Relaxed structures: F-43m CdS(110) on F-43m CdSe(110)

3 cells of CdS(110) on 3 of CdSe(110), with [1-1-2] along [1-1-2]; the film is strained by +4.2% and +4.2% in the plane and −4.1% along its normal. The learned potential PET-MAD placed the film on the substrate, for up to three pairs of terminations. DFT then relaxed up to 6 Å on each side of the interface, with the rest of the substrate held and the rest of the film rigid, and the same atoms of each slab alone.

The interface (66 Cd, 33 S and 33 Se atoms), relaxed in r2SCAN+rVV10:
132
Lattice="4.3211 6.1109 0 -8.6421 6.1109 0 0 0 57.6" pbc="T T F"
Se -2.155 1.693 6.817
Se -6.476 7.804 6.817
Se -2.155 7.804 6.817
Cd 0.005 0.479 7.55
Cd -4.316 6.59 7.55
Cd 0.005 6.59 7.55
Cd -2.156 3.071 9.042
Cd 2.165 3.071 9.042
Cd -2.156 9.182 9.042
Se -4.318 4.598 9.212
Se 0.003 4.598 9.212
Se -4.318 10.708 9.212
Se -2.156 1.574 11.279
Se -6.477 7.685 11.279
Se -2.156 7.685 11.279
Cd 0.005 0.041 11.368
Cd -4.316 6.152 11.368
Cd 0.005 6.152 11.368
Cd -2.16 3.055 13.474
Cd 2.16 3.055 13.474
Se -4.321 4.583 13.474
Se 0 4.583 13.474
Cd -2.16 9.166 13.474
Se -4.321 10.694 13.474
Cd 0 0 15.634
Se -2.161 1.528 15.634
Cd -4.321 6.111 15.634
Cd 0 6.111 15.634
Se -6.482 7.639 15.634
Se -2.161 7.639 15.634
Cd -2.16 3.055 17.795
Cd 2.16 3.055 17.795
Se -4.321 4.583 17.795
Se 0 4.583 17.795
Cd -2.16 9.166 17.795
Se -4.321 10.694 17.795
Cd 0 0 19.956
Se -2.16 1.528 19.956
Cd -4.321 6.111 19.956
Cd 0 6.111 19.956
Se -6.482 7.639 19.956
Se -2.161 7.639 19.956
Cd -2.16 3.055 22.116
Cd 2.16 3.055 22.116
Se -4.321 4.583 22.116
Se 0 4.583 22.116
Cd -2.16 9.166 22.116
Se -4.321 10.694 22.116
Cd -4.343 6.123 24.213
Cd -8.603 6.127 24.286
Cd -0.051 6.127 24.283
Se -2.218 7.647 24.273
Se 2.153 7.605 24.255
Se -6.453 7.699 24.307
Se -4.475 4.333 26.183
Cd -2.173 3.038 26.413
Se 0.016 4.509 26.387
Cd -6.348 9.293 26.438
Cd -2.415 9.125 26.523
Se -4.281 10.971 26.621
Cd -4.724 6.246 27.819
Se -2.326 7.154 28.208
Cd 0.152 0.612 28.597
Cd 0.007 5.932 28.591
Se 1.977 7.717 28.612
Se -6.234 8.047 28.726
S -2.187 9.572 30.786
S -0.878 5.135 30.861
Cd -2.687 7.09 30.893
Cd -1.664 2.706 30.966
S 0.121 0.849 31.212
Cd -4.253 10.582 31.502
S -4.399 6.338 32.682
Cd -6.63 7.614 32.748
Cd -5.129 3.841 32.835
Cd 0.586 5.742 32.854
S 1.136 8.264 32.906
S 2.502 4.017 32.992
S 0.493 1.085 34.836
Cd -1.558 2.659 34.84
S -0.982 5.192 34.826
Cd -3.031 6.791 34.821
S -2.383 9.31 34.799
Cd -4.465 10.824 34.891
Cd -5.2 3.691 36.805
S 2.634 4.17 36.804
Cd 0.562 5.728 36.805
S -4.567 6.207 36.804
Cd -6.64 7.765 36.805
S 1.194 8.244 36.804
S 0.474 1.115 38.792
Cd -1.599 2.672 38.793
S -0.967 5.189 38.792
Cd -3.039 6.746 38.793
S -2.407 9.262 38.792
Cd -4.48 10.82 38.793
Cd -5.2 3.691 40.781
S 2.634 4.17 40.78
Cd 0.562 5.728 40.781
S -4.567 6.207 40.78
Cd -6.64 7.765 40.781
S 1.194 8.244 40.78
S 0.474 1.115 42.768
Cd -1.599 2.672 42.769
S -0.967 5.189 42.768
Cd -3.039 6.746 42.769
S -2.407 9.262 42.768
Cd -4.48 10.82 42.769
Cd -5.2 3.691 44.757
S 2.634 4.17 44.756
Cd 0.562 5.728 44.757
S -4.567 6.207 44.756
Cd -6.64 7.765 44.757
S 1.194 8.244 44.756
Cd -1.566 2.689 46.686
Cd -3.007 6.763 46.686
Cd -4.447 10.837 46.686
S 0.504 1.131 46.763
S -0.937 5.205 46.763
S -2.377 9.278 46.763
S 2.67 4.191 48.709
S -4.532 6.228 48.709
S 1.229 8.265 48.709
Cd -5.151 3.717 48.816
Cd 0.61 5.754 48.816
Cd -6.592 7.791 48.816
Cd -1.172 2.832 50.197
Cd -2.612 6.906 50.197
Cd -4.053 10.98 50.197
S 0.568 1.155 50.783
S -0.873 5.229 50.783
S -2.313 9.303 50.783

The strained slab of F-43m CdS(110) alone (33 Cd and 33 S atoms), relaxed in r2SCAN+rVV10:
66
Lattice="4.3211 6.1109 0 -8.6421 6.1109 0 0 0 33.6" pbc="T T F"
S 0.565 1.155 6.804
S -0.876 5.229 6.801
S -2.315 9.302 6.8
Cd -1.173 2.833 7.387
Cd -2.614 6.905 7.386
Cd -4.054 10.98 7.386
Cd -5.151 3.717 8.765
Cd 0.61 5.755 8.766
Cd -6.59 7.791 8.766
S 2.666 4.19 8.873
S -4.535 6.226 8.873
S 1.227 8.264 8.874
S 0.506 1.131 10.816
S -0.935 5.206 10.817
S -2.376 9.279 10.817
Cd -1.565 2.69 10.893
Cd -3.006 6.763 10.892
Cd -4.447 10.837 10.892
Cd -5.2 3.691 12.823
S 2.634 4.17 12.822
Cd 0.562 5.728 12.823
S -4.567 6.207 12.822
Cd -6.64 7.765 12.823
S 1.194 8.244 12.822
S 0.474 1.115 14.81
Cd -1.599 2.672 14.811
S -0.967 5.189 14.81
Cd -3.039 6.746 14.811
S -2.407 9.262 14.81
Cd -4.48 10.82 14.811
Cd -5.2 3.691 16.799
S 2.634 4.17 16.798
Cd 0.562 5.728 16.799
S -4.567 6.207 16.798
Cd -6.64 7.765 16.799
S 1.194 8.244 16.798
S 0.474 1.115 18.786
Cd -1.599 2.672 18.787
S -0.967 5.189 18.786
Cd -3.039 6.746 18.787
S -2.407 9.262 18.786
Cd -4.48 10.82 18.787
Cd -5.2 3.691 20.774
S 2.634 4.17 20.774
Cd 0.562 5.728 20.774
S -4.567 6.207 20.774
Cd -6.64 7.765 20.774
S 1.194 8.244 20.774
Cd -1.566 2.689 22.703
Cd -3.007 6.763 22.703
Cd -4.447 10.837 22.703
S 0.504 1.131 22.78
S -0.937 5.205 22.78
S -2.377 9.278 22.78
S 2.67 4.191 24.726
S -4.532 6.228 24.726
S 1.229 8.265 24.726
Cd -5.151 3.717 24.834
Cd 0.61 5.754 24.834
Cd -6.592 7.791 24.834
Cd -1.172 2.832 26.214
Cd -2.612 6.906 26.214
Cd -4.053 10.98 26.214
S 0.568 1.155 26.8
S -0.873 5.229 26.8
S -2.313 9.303 26.8
